Relaxed surfaces of Ge3Se3ZrSc5 (Cm)

Miller indices refer to the conventional cell with roughly a = 6.7 Å, b = 11.6 Å, c = 6.8 Å, beta = 109.2°. A slab's termination, or an adsorbate's site, needn't be the most stable one. Unless it was free, the lattice is the bulk crystal's, which may come from another functional.

A (10-1) slab (9 Ge, 15 Sc, 9 Se and 3 Zr atoms), relaxed in RPBE with the first 12 atoms held:
36
Lattice="7.9063 0 0 0 11.7556 0 0 0 20.7093" pbc="T T F"
Ge 1.95 0 10.339
Se 5.892 0 10.341
Sc 0.041 1.953 10.285
Ge 1.944 3.913 10.332
Se 5.902 3.921 10.332
Sc 0.04 5.878 10.284
Ge 1.944 7.843 10.332
Se 5.902 7.835 10.332
Sc 0.041 9.803 10.285
Sc 3.87 1.961 10.373
Zr 3.788 5.878 10.426
Sc 3.87 9.795 10.373
Ge 7.885 1.951 7.381
Ge 7.887 5.878 7.382
Ge 7.885 9.804 7.381
Se 3.956 1.953 7.481
Se 3.954 5.878 7.5
Se 3.956 9.803 7.481
Zr 1.833 0 7.734
Sc 5.993 0 7.672
Sc 1.91 3.92 7.679
Sc 6.008 3.932 7.664
Sc 1.91 7.836 7.679
Sc 6.008 7.824 7.664
Sc 1.987 0 12.98
Zr 5.719 0 12.963
Sc 1.997 3.926 12.982
Sc 5.816 3.913 12.99
Sc 1.997 7.83 12.982
Sc 5.816 7.843 12.99
Se 7.837 1.951 13.194
Se 7.835 5.878 13.194
Se 7.837 9.805 13.194
Ge 3.918 1.955 13.298
Ge 3.929 5.878 13.254
Ge 3.918 9.8 13.298

A (10-1) slab with H added as an adsorbate (9 Ge, 1 H, 15 Sc, 9 Se and 3 Zr atoms), relaxed in RPBE with the first 24 atoms held:
37
Lattice="7.9063 0 0 0 11.7556 0 0 0 20.7093" pbc="T T F"
Ge 3.918 1.955 6.162
Ge 3.929 5.878 6.206
Ge 3.918 9.8 6.162
Se 7.837 1.951 6.266
Se 7.835 5.878 6.265
Se 7.837 9.805 6.266
Sc 1.987 0 6.479
Zr 5.719 0 6.496
Sc 1.997 3.926 6.477
Sc 5.816 3.913 6.47
Sc 1.997 7.83 6.477
Sc 5.816 7.843 6.47
Zr 3.788 5.878 9.034
Ge 1.95 0 9.12
Se 5.892 0 9.119
Sc 3.87 1.961 9.086
Ge 1.944 3.913 9.127
Se 5.902 3.921 9.127
Ge 1.944 7.843 9.127
Se 5.902 7.835 9.127
Sc 3.87 9.795 9.086
Sc 0.041 1.953 9.174
Sc 0.04 5.878 9.176
Sc 0.041 9.803 9.174
Zr 1.802 0.002 11.721
Sc 6.034 0.002 11.771
Sc 1.977 3.973 11.775
Sc 5.949 3.99 11.788
Sc 1.917 7.838 11.772
Sc 6.003 7.823 11.786
Se 3.963 1.955 11.982
Se 3.955 5.913 11.986
Se 3.953 9.843 11.966
Ge 7.897 2.105 12.068
Ge 7.888 5.879 12.078
Ge 7.886 9.765 12.069
H 7.896 0.492 12.747

A (10-1) slab with H added as an adsorbate (9 Ge, 1 H, 15 Sc, 9 Se and 3 Zr atoms), relaxed in RPBE with the first 24 atoms held:
37
Lattice="7.9063 0 0 0 11.7556 0 0 0 20.7093" pbc="T T F"
Ge 7.885 1.951 6.131
Ge 7.887 5.878 6.132
Ge 7.885 9.804 6.131
Se 3.956 1.953 6.231
Se 3.954 5.878 6.25
Se 3.956 9.803 6.231
Sc 5.993 0 6.422
Sc 1.91 3.92 6.429
Sc 6.008 3.932 6.414
Sc 1.91 7.836 6.429
Sc 6.008 7.824 6.414
Zr 1.833 0 6.484
Sc 0.041 1.953 9.035
Sc 0.04 5.878 9.034
Sc 0.041 9.803 9.035
Ge 1.95 0 9.089
Se 5.892 0 9.091
Sc 3.87 1.961 9.123
Ge 1.944 3.913 9.082
Se 5.902 3.921 9.082
Ge 1.944 7.843 9.082
Se 5.902 7.835 9.082
Sc 3.87 9.795 9.123
Zr 3.788 5.878 9.176
Sc 1.972 3.925 11.731
Sc 1.972 7.831 11.731
Sc 1.967 0 11.753
Sc 5.804 3.906 11.751
Sc 5.804 7.85 11.751
Se 7.853 1.98 11.89
Se 7.821 5.878 11.94
Se 7.853 9.776 11.89
Zr 5.726 0 11.966
Ge 3.886 1.979 12.038
Ge 3.919 5.878 11.979
Ge 3.886 9.777 12.038
H 6.113 0 13.797

A (131) slab (9 Ge, 15 Sc, 9 Se and 3 Zr atoms), relaxed in RPBE with the first 12 atoms held:
36
Lattice="8.8229 0 0 -3.6006 10.5375 0 0 0 20.7143" pbc="T T F"
Sc 1.32 0.436 10.339
Zr 3.134 3.917 10.283
Sc 4.803 7.461 10.341
Ge 3.913 1.334 10.38
Sc 6.487 2.247 10.423
Se 0.372 3.098 10.38
Ge 5.659 4.856 10.379
Sc -0.587 5.762 10.431
Se 2.12 6.604 10.372
Ge -1.43 8.366 10.371
Sc 1.15 9.275 10.426
Se 3.85 10.122 10.377
Ge 1.279 0.457 7.413
Ge 4.761 7.487 7.41
Se 6.596 2.189 7.505
Ge 3.008 3.976 7.464
Se -0.497 5.717 7.532
Se 1.252 9.23 7.52
Sc 3.88 1.362 7.733
Sc 0.444 3.053 7.722
Sc 5.61 4.869 7.728
Sc 2.19 6.578 7.719
Sc -1.471 8.387 7.731
Zr 4.02 10.039 7.752
Sc 3.949 1.324 13.034
Sc 0.267 3.134 13.048
Sc 5.685 4.83 13.034
Sc 2.02 6.656 13.035
Zr -1.333 8.319 12.974
Sc 3.768 10.175 13.053
Se 1.245 0.468 13.231
Se 2.978 3.992 13.21
Se 4.727 7.506 13.231
Ge 6.541 2.221 13.331
Ge -0.534 5.74 13.325
Ge 1.202 9.243 13.33

A (131) slab with H added as an adsorbate (9 Ge, 1 H, 15 Sc, 9 Se and 3 Zr atoms), relaxed in RPBE with the first 24 atoms held:
37
Lattice="8.8229 0 0 -3.6006 10.5375 0 0 0 20.7143" pbc="T T F"
Ge 6.541 2.221 6.133
Ge -0.534 5.74 6.139
Ge 1.202 9.243 6.135
Se 1.245 0.468 6.233
Se 4.727 7.506 6.233
Se 2.978 3.992 6.254
Sc 3.949 1.324 6.431
Sc 0.267 3.134 6.416
Sc 5.685 4.83 6.43
Sc 2.02 6.656 6.43
Sc 3.768 10.175 6.411
Zr -1.333 8.319 6.491
Sc 6.487 2.247 9.042
Sc -0.587 5.762 9.033
Sc 1.15 9.275 9.038
Sc 1.32 0.436 9.125
Ge 3.913 1.334 9.085
Se 0.372 3.098 9.084
Ge 5.659 4.856 9.085
Se 2.12 6.604 9.092
Sc 4.803 7.461 9.123
Ge -1.43 8.366 9.093
Se 3.85 10.122 9.087
Zr 3.134 3.917 9.181
Sc 3.846 1.397 11.723
Sc 0.494 3.023 11.731
Sc 5.695 4.877 11.733
Sc 2.167 6.658 11.741
Sc -1.466 8.366 11.728
Zr 4.007 10.023 11.708
Ge 1.271 0.412 12.026
Se 6.622 2.194 11.955
Ge 3.091 4.107 12.036
Se -0.465 5.713 11.951
Se 1.24 9.268 11.959
Ge 4.766 7.478 12.055
H 2.366 2.696 12.731

A (131) slab with H added as an adsorbate (9 Ge, 1 H, 15 Sc, 9 Se and 3 Zr atoms), relaxed in RPBE with the first 24 atoms held:
37
Lattice="8.8229 0 0 -3.6006 10.5375 0 0 0 20.7143" pbc="T T F"
Ge 1.279 0.457 6.163
Ge 3.008 3.976 6.214
Ge 4.761 7.487 6.16
Se 6.596 2.189 6.255
Se -0.497 5.717 6.282
Se 1.252 9.23 6.27
Sc 3.88 1.362 6.483
Sc 0.444 3.053 6.472
Sc 5.61 4.869 6.478
Sc 2.19 6.578 6.469
Sc -1.471 8.387 6.481
Zr 4.02 10.039 6.502
Zr 3.134 3.917 9.033
Sc 1.32 0.436 9.089
Ge 3.913 1.334 9.13
Se 0.372 3.098 9.13
Ge 5.659 4.856 9.129
Se 2.12 6.604 9.122
Sc 4.803 7.461 9.091
Ge -1.43 8.366 9.121
Se 3.85 10.122 9.127
Sc 6.487 2.247 9.173
Sc -0.587 5.762 9.181
Sc 1.15 9.275 9.176
Zr -1.34 8.321 11.722
Sc 3.852 1.27 11.776
Sc 0.244 3.166 11.787
Sc 5.657 4.96 11.773
Sc 2.003 6.659 11.781
Sc 3.716 10.198 11.787
Se 1.225 0.455 11.976
Se 2.947 3.999 11.964
Se 4.697 7.558 11.994
Ge 6.389 2.312 12.052
Ge -0.549 5.748 12.092
Ge 1.185 9.244 12.099
H 7.643 1.72 12.948

A (131) slab with H added as an adsorbate (9 Ge, 1 H, 15 Sc, 9 Se and 3 Zr atoms), relaxed in RPBE with the first 24 atoms held:
37
Lattice="8.8229 0 0 -3.6006 10.5375 0 0 0 20.7143" pbc="T T F"
Ge 6.541 2.221 6.133
Ge -0.534 5.74 6.139
Ge 1.202 9.243 6.135
Se 1.245 0.468 6.233
Se 4.727 7.506 6.233
Se 2.978 3.992 6.254
Sc 3.949 1.324 6.431
Sc 0.267 3.134 6.416
Sc 5.685 4.83 6.43
Sc 2.02 6.656 6.43
Sc 3.768 10.175 6.411
Zr -1.333 8.319 6.491
Sc 6.487 2.247 9.042
Sc -0.587 5.762 9.033
Sc 1.15 9.275 9.038
Sc 1.32 0.436 9.125
Ge 3.913 1.334 9.085
Se 0.372 3.098 9.084
Ge 5.659 4.856 9.085
Se 2.12 6.604 9.092
Sc 4.803 7.461 9.123
Ge -1.43 8.366 9.093
Se 3.85 10.122 9.087
Zr 3.134 3.917 9.181
Sc 3.905 1.35 11.742
Sc 5.628 4.859 11.735
Sc -1.463 8.379 11.749
Sc 0.453 3.047 11.753
Sc 2.196 6.573 11.755
Se 6.595 2.225 11.913
Se -0.489 5.714 11.923
Se 1.223 9.212 11.893
Ge 1.314 0.466 12.04
Ge 3.018 3.969 11.989
Ge 4.772 7.453 12.045
Zr 4.004 10.047 11.97
H 3.665 10.207 13.804
